Relaxed structures: Im-3m Li(110) on P63/mcm Hf5Si3(10-10)

16 cells of Li(110) on 3 of Hf5Si3(10-10), with [1-10] along [1-213]; the film is strained by −2.2% and −3.8% in the plane and +2.0% along its normal. The learned potential PET-MAD placed the film on the substrate, for up to three pairs of terminations. DFT then relaxed up to 6 Å on each side of the interface, with the rest of the substrate held and the rest of the film rigid, and the same atoms of each slab alone.

The interface (Hf60Li80Si36), relaxed in r2SCAN+rVV10:
176
Lattice="5.4561 7.8458 0 -10.9122 7.8458 0 0 0 38.4" pbc="T T F"
Si 1.361 2.375 7.23
Si -6.822 5.475 7.229
Si -1.366 5.475 7.229
Si -4.095 10.221 7.23
Si 1.361 10.221 7.23
Si -6.822 13.321 7.229
Hf -0.002 0.001 7.6
Hf -5.458 7.847 7.6
Hf -0.002 7.847 7.6
Hf -8.186 7.853 7.599
Hf -2.73 7.853 7.599
Hf 2.727 7.853 7.599
Hf -1.365 2.916 8.071
Hf -4.094 4.935 8.063
Hf 1.362 4.935 8.063
Hf -6.821 10.761 8.071
Hf -1.365 10.761 8.071
Hf -4.094 12.781 8.063
Si -9.549 6.966 9.848
Si -4.092 6.966 9.848
Si 1.364 6.966 9.848
Hf 1.364 1.959 9.896
Hf -6.822 5.891 9.895
Hf -1.366 5.891 9.895
Hf 4.09 5.891 9.895
Si -6.82 8.727 9.85
Si -1.364 8.727 9.85
Si 4.092 8.727 9.85
Hf -4.093 9.805 9.896
Hf 1.364 9.805 9.896
Hf -1.363 2.935 11.581
Hf -4.093 4.912 11.582
Hf 1.364 4.912 11.582
Hf -6.819 10.781 11.581
Hf -1.363 10.781 11.581
Hf -4.093 12.758 11.582
Hf 0 0 12.129
Hf -8.184 7.846 12.129
Hf -5.456 7.846 12.129
Hf -2.728 7.846 12.129
Hf 0 7.846 12.129
Hf 2.728 7.846 12.129
Si 1.364 2.391 12.518
Si -6.82 5.455 12.518
Si -1.364 5.455 12.518
Si -4.092 10.237 12.518
Si 1.364 10.237 12.518
Si -6.82 13.301 12.518
Si -1.364 1.532 14.005
Si -4.092 6.314 14.005
Si 1.364 6.314 14.005
Si -6.82 9.378 14.005
Si -1.364 9.378 14.005
Si -4.092 14.16 14.005
Hf -2.732 3.925 14.384
Hf -0.002 3.924 14.397
Hf -8.183 11.767 14.397
Hf -5.456 11.766 14.4
Hf -2.733 11.765 14.403
Hf -0.006 11.771 14.403
Hf 1.367 8.83 14.944
Hf -6.823 6.862 14.95
Hf -1.37 6.863 14.956
Hf 4.085 6.863 14.951
Hf -9.54 8.825 14.953
Hf -4.085 8.83 14.964
Hf -1.373 1.975 16.64
Si -4.071 3.069 16.645
Hf 1.348 5.876 16.646
Si 1.369 3.06 16.651
Si -1.401 4.774 16.654
Hf -4.1 5.876 16.668
Hf -6.821 9.813 16.672
Hf -1.379 9.816 16.665
Si -4.098 10.912 16.684
Si -6.82 12.628 16.656
Si -1.376 12.632 16.665
Hf -4.102 13.727 16.658
Hf -1.384 6.828 18.346
Hf 4.039 6.844 18.334
Hf -6.837 6.876 18.328
Hf 1.334 8.833 18.285
Hf -4.104 8.839 18.378
Hf -9.58 8.858 18.375
Hf -2.716 3.901 18.926
Hf -0.001 3.912 18.865
Hf 2.722 3.965 18.887
Hf 0.016 11.711 18.867
Hf -5.455 11.788 18.927
Hf -2.719 11.812 18.939
Si -1.349 1.502 19.267
Si 1.313 6.342 19.302
Si -1.427 9.345 19.343
Si -4.106 14.195 19.294
Si -4.17 6.294 19.353
Si -6.905 9.394 19.356
Li 5.305 7.663 21.049
Li 0.051 7.918 20.966
Li -5.389 8.037 21.028
Li -2.618 7.498 21.071
Li -8.205 7.745 21.061
Li 2.436 9.119 21.203
Li -6.31 5.473 21.256
Li 2.849 5.826 21.329
Li -3.173 10.161 21.341
Li -8.856 10.38 21.332
Li -0.227 5.349 21.382
Li -0.683 2.555 21.494
Li -0.345 10.483 21.495
Li -3.427 4.839 21.598
Li -6.123 10.654 21.558
Li -4.091 12.99 21.566
Li 1.101 4.109 23.801
Li -7.169 7.01 23.819
Li 0.971 7.099 23.836
Li -4.423 7.985 23.793
Li 3.698 7.976 23.843
Li -10.019 8.98 23.813
Li -1.878 11.902 23.75
Li -7.008 12.743 23.818
Li -1.789 6.082 23.896
Li -1.651 8.926 23.85
Li 1.097 10.011 23.903
Li -1.723 3.198 23.984
Li -7.282 9.775 24.032
Li -4.504 10.904 23.988
Li -4.65 5.082 24.081
Li -4.442 14.038 24.104
Li -0.401 2.1 26.437
Li -3.129 4.061 26.437
Li -0.401 5.042 26.437
Li -5.857 6.023 26.437
Li 2.327 6.023 26.437
Li -3.129 7.003 26.437
Li -8.585 7.984 26.437
Li -0.401 7.984 26.437
Li -5.857 8.965 26.437
Li 2.327 8.965 26.437
Li -3.129 9.945 26.437
Li -8.585 10.926 26.437
Li -0.401 10.926 26.437
Li -5.857 11.907 26.437
Li -3.129 12.888 26.437
Li -5.857 14.849 26.437
Li -1.767 3.081 28.884
Li 0.961 4.062 28.884
Li -4.495 5.042 28.884
Li -1.767 6.023 28.884
Li -7.223 7.004 28.884
Li 0.961 7.004 28.884
Li -4.495 7.984 28.884
Li 3.689 7.984 28.884
Li -9.951 8.965 28.884
Li -1.767 8.965 28.884
Li -7.223 9.946 28.884
Li 0.961 9.946 28.884
Li -4.495 10.927 28.884
Li -1.767 11.907 28.884
Li -7.223 12.888 28.884
Li -4.495 13.869 28.884
Li -0.404 2.109 31.278
Li -3.132 4.07 31.278
Li -0.404 5.051 31.278
Li -5.86 6.032 31.278
Li 2.324 6.032 31.278
Li -3.132 7.012 31.278
Li -8.588 7.993 31.278
Li -0.404 7.993 31.278
Li -5.86 8.974 31.278
Li 2.324 8.974 31.278
Li -3.132 9.955 31.278
Li -8.588 10.935 31.278
Li -0.404 10.935 31.278
Li -5.86 11.916 31.278
Li -3.132 12.897 31.278
Li -5.86 14.858 31.278

The strained slab of Im-3m Li(110) alone (Li80), relaxed in r2SCAN+rVV10:
80
Lattice="5.4561 7.8458 0 -10.9122 7.8458 0 0 0 23.04" pbc="T T F"
Li -0.409 2.091 6.682
Li -3.137 4.053 6.682
Li -0.409 5.033 6.682
Li -5.865 6.014 6.682
Li 2.319 6.014 6.682
Li -3.137 6.995 6.682
Li -8.593 7.976 6.682
Li -0.409 7.976 6.682
Li -5.865 8.956 6.682
Li 2.319 8.956 6.682
Li -3.137 9.937 6.682
Li -8.593 10.918 6.682
Li -0.409 10.918 6.682
Li -5.865 11.899 6.682
Li -3.137 12.879 6.682
Li -5.865 14.841 6.682
Li -1.77 3.065 9.075
Li 0.958 4.046 9.075
Li -4.498 5.027 9.075
Li -1.77 6.008 9.075
Li -7.226 6.988 9.075
Li 0.958 6.988 9.075
Li -4.498 7.969 9.075
Li 3.686 7.969 9.075
Li -9.954 8.95 9.075
Li -1.77 8.95 9.075
Li -7.226 9.931 9.075
Li 0.958 9.931 9.075
Li -4.498 10.911 9.075
Li -1.77 11.892 9.075
Li -7.226 12.873 9.075
Li -4.498 13.853 9.075
Li -0.406 2.081 11.517
Li -3.134 4.043 11.517
Li -0.406 5.024 11.517
Li -5.862 6.004 11.517
Li 2.322 6.004 11.517
Li -3.134 6.985 11.517
Li -8.59 7.966 11.517
Li -0.406 7.966 11.517
Li -5.862 8.946 11.517
Li 2.322 8.946 11.517
Li -3.134 9.927 11.517
Li -8.59 10.908 11.517
Li -0.406 10.908 11.517
Li -5.862 11.889 11.517
Li -3.134 12.869 11.517
Li -5.862 14.831 11.517
Li -1.771 3.062 13.964
Li 0.957 4.043 13.964
Li -4.499 5.024 13.964
Li -1.771 6.005 13.964
Li -7.227 6.985 13.964
Li 0.957 6.985 13.964
Li -4.499 7.966 13.964
Li 3.685 7.966 13.964
Li -9.956 8.947 13.964
Li -1.771 8.947 13.964
Li -7.227 9.928 13.964
Li 0.957 9.928 13.964
Li -4.499 10.908 13.964
Li -1.771 11.889 13.964
Li -7.227 12.87 13.964
Li -4.499 13.85 13.964
Li -0.409 2.09 16.358
Li -3.137 4.052 16.358
Li -0.409 5.033 16.358
Li -5.865 6.013 16.358
Li 2.319 6.013 16.358
Li -3.137 6.994 16.358
Li -8.593 7.975 16.358
Li -0.409 7.975 16.358
Li -5.865 8.956 16.358
Li 2.319 8.956 16.358
Li -3.137 9.936 16.358
Li -8.593 10.917 16.358
Li -0.409 10.917 16.358
Li -5.865 11.898 16.358
Li -3.137 12.878 16.358
Li -5.865 14.84 16.358

The interface (Hf60Li80Si36), relaxed in r2SCAN+rVV10:
176
Lattice="5.4561 7.8458 0 -10.9122 7.8458 0 0 0 38.4" pbc="T T F"
Si -9.553 6.978 7.314
Si -4.097 6.977 7.314
Si 1.359 6.978 7.314
Si -6.814 8.716 7.318
Si -1.358 8.716 7.318
Si 4.098 8.716 7.318
Hf -6.824 5.982 7.395
Hf -1.368 5.982 7.395
Hf 4.088 5.982 7.395
Hf -9.547 9.712 7.397
Hf -4.091 9.712 7.397
Hf 1.365 9.712 7.397
Hf -1.363 2.942 8.968
Hf -4.092 4.902 8.967
Hf 1.364 4.902 8.967
Hf -6.82 10.788 8.968
Hf -1.363 10.788 8.968
Hf -4.092 12.748 8.967
Hf 0 0.001 9.579
Hf -8.184 7.846 9.575
Hf -5.456 7.847 9.579
Hf -2.728 7.846 9.575
Hf 0 7.847 9.579
Hf 2.728 7.846 9.575
Si 1.368 2.39 9.965
Si -6.819 5.456 9.963
Si -1.363 5.456 9.963
Si -4.088 10.236 9.965
Si 1.368 10.236 9.965
Si -6.819 13.302 9.963
Si -1.364 1.54 11.437
Si -4.09 6.304 11.435
Si 1.366 6.304 11.435
Si -6.821 9.386 11.437
Si -1.364 9.386 11.437
Si -4.09 14.15 11.435
Hf -5.457 3.922 11.832
Hf -2.728 3.924 11.831
Hf -0.001 3.922 11.832
Hf 2.728 3.924 11.831
Hf -5.457 11.768 11.832
Hf -2.729 11.77 11.831
Hf -6.82 6.855 12.376
Hf -1.364 6.855 12.376
Hf 4.092 6.855 12.376
Hf -9.548 8.836 12.376
Hf -4.092 8.836 12.376
Hf 1.364 8.836 12.376
Hf -1.364 1.981 14.092
Si -4.092 3.064 14.092
Si 1.364 3.064 14.092
Si -1.364 4.782 14.092
Hf -4.092 5.865 14.092
Hf 1.364 5.865 14.092
Hf -6.82 9.827 14.092
Hf -1.364 9.827 14.092
Si -4.092 10.91 14.092
Si -6.82 12.628 14.092
Si -1.364 12.628 14.092
Hf -4.092 13.71 14.092
Hf -6.819 6.849 15.808
Hf -1.368 6.842 15.808
Hf 4.092 6.857 15.806
Hf -9.545 8.85 15.807
Hf -4.093 8.843 15.808
Hf 1.363 8.834 15.807
Hf -2.733 3.911 16.361
Hf -0.001 3.923 16.369
Hf 2.732 3.934 16.361
Hf -5.452 11.771 16.373
Hf -2.728 11.769 16.357
Hf -0.005 11.766 16.374
Si -1.362 1.525 16.736
Si -4.081 6.33 16.718
Si 1.361 6.32 16.736
Si -6.831 9.362 16.718
Si -1.368 9.351 16.724
Si -4.089 14.186 16.723
Si 1.381 2.413 18.253
Si -6.845 5.443 18.283
Si -1.382 5.431 18.255
Si -4.067 10.249 18.282
Si 1.371 10.238 18.282
Si -6.827 13.298 18.279
Hf 0.005 0.027 18.622
Hf -5.457 7.846 18.606
Hf -0.006 7.817 18.622
Hf 2.727 7.844 18.626
Hf -2.734 7.835 18.657
Hf -8.179 7.857 18.657
Hf -1.373 2.91 19.117
Hf 1.372 4.933 19.116
Hf -4.123 4.957 19.05
Hf -6.79 10.735 19.053
Hf -1.37 10.726 19.057
Hf -4.085 12.811 19.057
Li 1.432 2.188 20.749
Li -1.449 5.652 20.754
Li -6.845 5.772 20.827
Li 1.249 9.712 20.757
Li -4.071 9.92 20.823
Li -6.703 13.82 20.75
Li 1.447 6.846 21.487
Li -4.133 7.043 21.47
Li -9.621 7.341 21.462
Li -1.293 8.352 21.462
Li -6.787 8.659 21.471
Li 4.004 8.828 21.484
Li -3.704 4.128 21.862
Li -1.358 11.165 21.946
Li -7.283 11.58 21.857
Li -4.141 12.371 21.945
Li -0.014 3.916 22.305
Li -2.754 5.978 23.946
Li -8.201 6.732 23.89
Li -2.751 8.943 23.884
Li -8.193 9.697 23.944
Li 0.292 9.773 23.901
Li -5.455 10.704 23.938
Li -5.792 13.764 23.895
Li 0.095 1.083 23.967
Li -2.308 2.983 23.971
Li 2.265 4.849 23.991
Li -5.504 4.981 23.953
Li -0.129 6.759 23.962
Li -5.476 7.839 24.032
Li 2.709 7.843 23.982
Li -2.751 11.758 24.283
Li -1.39 1.95 26.459
Li 1.338 2.931 26.459
Li -4.118 3.912 26.459
Li -1.39 4.893 26.459
Li -6.846 5.873 26.459
Li 1.338 5.873 26.459
Li -4.118 6.854 26.459
Li 4.066 6.854 26.459
Li -9.574 7.835 26.459
Li -1.39 7.835 26.459
Li -6.846 8.816 26.459
Li 1.338 8.816 26.459
Li -4.118 9.796 26.459
Li -1.39 10.777 26.459
Li -6.846 11.758 26.459
Li -4.118 12.738 26.459
Li -0.027 0.97 28.905
Li -2.755 2.932 28.905
Li -0.027 3.912 28.905
Li -5.483 4.893 28.905
Li 2.701 4.893 28.905
Li -2.755 5.874 28.905
Li -8.211 6.854 28.905
Li -0.027 6.854 28.905
Li -5.483 7.835 28.905
Li 2.701 7.835 28.905
Li -2.755 8.816 28.905
Li -8.211 9.797 28.905
Li -0.027 9.797 28.905
Li -5.483 10.777 28.905
Li -2.755 11.758 28.905
Li -5.483 13.72 28.905
Li -1.393 1.96 31.299
Li 1.335 2.94 31.299
Li -4.121 3.921 31.299
Li -1.393 4.902 31.299
Li -6.849 5.882 31.299
Li 1.335 5.882 31.299
Li -4.121 6.863 31.299
Li 4.064 6.863 31.299
Li -9.577 7.844 31.299
Li -1.393 7.844 31.299
Li -6.849 8.825 31.299
Li 1.335 8.825 31.299
Li -4.121 9.805 31.299
Li -1.393 10.786 31.299
Li -6.849 11.767 31.299
Li -4.121 12.748 31.299

The interface (Hf60Li80Si36), relaxed in r2SCAN+rVV10:
176
Lattice="5.4561 7.8458 0 -10.9122 7.8458 0 0 0 38.4" pbc="T T F"
Hf -1.361 2.814 7.415
Hf -4.096 5.035 7.414
Hf 1.36 5.035 7.414
Hf -6.818 10.66 7.415
Hf -1.361 10.66 7.415
Hf -4.096 12.881 7.414
Hf 0.001 0.001 7.86
Hf -8.184 7.845 7.857
Hf -5.456 7.847 7.86
Hf -2.728 7.845 7.857
Hf 0 7.847 7.86
Hf 2.728 7.845 7.857
Si 1.369 2.407 8.058
Si -6.819 5.44 8.053
Si -1.363 5.44 8.053
Si -4.088 10.253 8.058
Si 1.368 10.253 8.058
Si -6.819 13.286 8.053
Si -1.366 1.504 9.755
Si -4.092 6.341 9.754
Si 1.364 6.341 9.754
Si -6.822 9.35 9.755
Si -1.366 9.35 9.755
Si -4.092 14.187 9.754
Hf -5.457 3.923 10.046
Hf -2.729 3.925 10.044
Hf -0.001 3.923 10.046
Hf 2.727 3.925 10.044
Hf -5.457 11.769 10.046
Hf -2.729 11.771 10.044
Hf -6.824 6.837 10.635
Hf -1.367 6.837 10.635
Hf 4.089 6.837 10.635
Hf -9.55 8.854 10.636
Hf -4.094 8.854 10.636
Hf 1.363 8.854 10.636
Hf -1.364 1.981 12.351
Si -4.092 3.064 12.351
Si 1.364 3.064 12.351
Si -1.364 4.782 12.351
Hf -4.092 5.865 12.351
Hf 1.364 5.865 12.351
Hf -6.82 9.827 12.351
Hf -1.364 9.827 12.351
Si -4.092 10.91 12.351
Si -6.82 12.628 12.351
Si -1.364 12.628 12.351
Hf -4.092 13.71 12.351
Hf -6.82 6.855 14.066
Hf -1.364 6.855 14.066
Hf 4.092 6.855 14.066
Hf -9.548 8.836 14.066
Hf -4.092 8.836 14.066
Hf 1.364 8.836 14.066
Hf -5.456 3.923 14.612
Hf -2.729 3.918 14.614
Hf -0.001 3.922 14.605
Hf 2.728 3.926 14.61
Hf -5.454 11.769 14.608
Hf -2.725 11.769 14.612
Si -1.361 1.532 15.011
Si -4.082 6.314 15.017
Si 1.358 6.316 15.013
Si -6.819 9.377 15.009
Si -1.369 9.372 15.021
Si -4.083 14.159 15.009
Si 1.359 2.387 16.474
Si -6.825 5.457 16.481
Si -1.368 5.455 16.475
Si -4.092 10.233 16.473
Si 1.353 10.228 16.483
Si -6.816 13.307 16.479
Hf -10.901 7.839 16.889
Hf -5.452 7.843 16.907
Hf -2.731 7.84 16.934
Hf -0.008 7.844 16.93
Hf 2.732 7.845 16.882
Hf -8.177 7.854 16.895
Hf 1.379 4.894 17.45
Hf -6.819 10.798 17.447
Hf -1.384 10.782 17.446
Hf -1.371 2.939 17.47
Hf -4.107 4.897 17.455
Hf -4.089 12.749 17.457
Hf -6.843 5.949 19.067
Hf -1.296 5.877 19.055
Si 4.122 8.651 19.142
Hf 1.399 9.727 19.068
Hf -9.535 9.811 19.064
Hf -4.094 9.83 19.057
Hf -6.796 13.726 19.079
Si -9.547 7.002 19.164
Si -4.136 6.973 19.215
Si 1.402 6.971 19.158
Si -6.825 8.727 19.163
Si -1.417 8.736 19.247
Li -3.606 4.583 20.372
Li -0.84 11.189 20.372
Li -1.332 2.821 20.611
Li 1.457 4.92 20.612
Li -6.861 10.915 20.564
Li -4.011 12.652 20.661
Li -10.892 7.836 21.249
Li -0.008 7.83 21.244
Li 2.758 7.827 21.206
Li -2.743 7.351 21.279
Li -8.16 7.803 21.29
Li -5.466 8.552 21.358
Li -5.22 6.032 21.604
Li -2.402 9.782 21.581
Li 1.27 2.631 22.078
Li -1.133 5.04 22.097
Li 1.346 10.373 22.439
Li -6.918 13.079 22.551
Li -1.607 12.39 23.149
Li -4.331 10.948 23.273
Li -7.057 10.252 23.732
Li -4.224 13.9 23.708
Li -1.43 2.842 23.838
Li 1.372 4.729 23.902
Li -3.947 5.098 23.898
Li -6.803 7.307 23.932
Li 1.345 7.668 23.862
Li 4.117 7.805 23.905
Li -3.967 8.199 23.906
Li -1.377 6.731 24.013
Li -1.049 9.619 23.999
Li -9.611 8.887 24.102
Li 0.023 2.373 26.336
Li -2.705 4.335 26.336
Li 0.023 5.316 26.336
Li -5.433 6.296 26.336
Li 2.751 6.296 26.336
Li -2.705 7.277 26.336
Li -8.161 8.258 26.336
Li 0.023 8.258 26.336
Li -5.433 9.239 26.336
Li 2.751 9.239 26.336
Li -2.705 10.219 26.336
Li -8.161 11.2 26.336
Li 0.023 11.2 26.336
Li -5.433 12.181 26.336
Li -2.705 13.161 26.336
Li -5.433 15.123 26.336
Li -1.343 3.355 28.782
Li 1.386 4.335 28.782
Li -4.071 5.316 28.782
Li -1.343 6.297 28.782
Li -6.799 7.277 28.782
Li 1.386 7.277 28.782
Li -4.071 8.258 28.782
Li 4.114 8.258 28.782
Li -9.527 9.239 28.782
Li -1.343 9.239 28.782
Li -6.799 10.22 28.782
Li 1.386 10.22 28.782
Li -4.071 11.2 28.782
Li -1.343 12.181 28.782
Li -6.799 13.162 28.782
Li -4.071 14.143 28.782
Li 0.02 2.382 31.176
Li -2.708 4.344 31.176
Li 0.02 5.325 31.176
Li -5.436 6.305 31.176
Li 2.748 6.305 31.176
Li -2.708 7.286 31.176
Li -8.164 8.267 31.176
Li 0.02 8.267 31.176
Li -5.436 9.248 31.176
Li 2.748 9.248 31.176
Li -2.708 10.228 31.176
Li -8.164 11.209 31.176
Li 0.02 11.209 31.176
Li -5.436 12.19 31.176
Li -2.708 13.17 31.176
Li -5.436 15.132 31.176
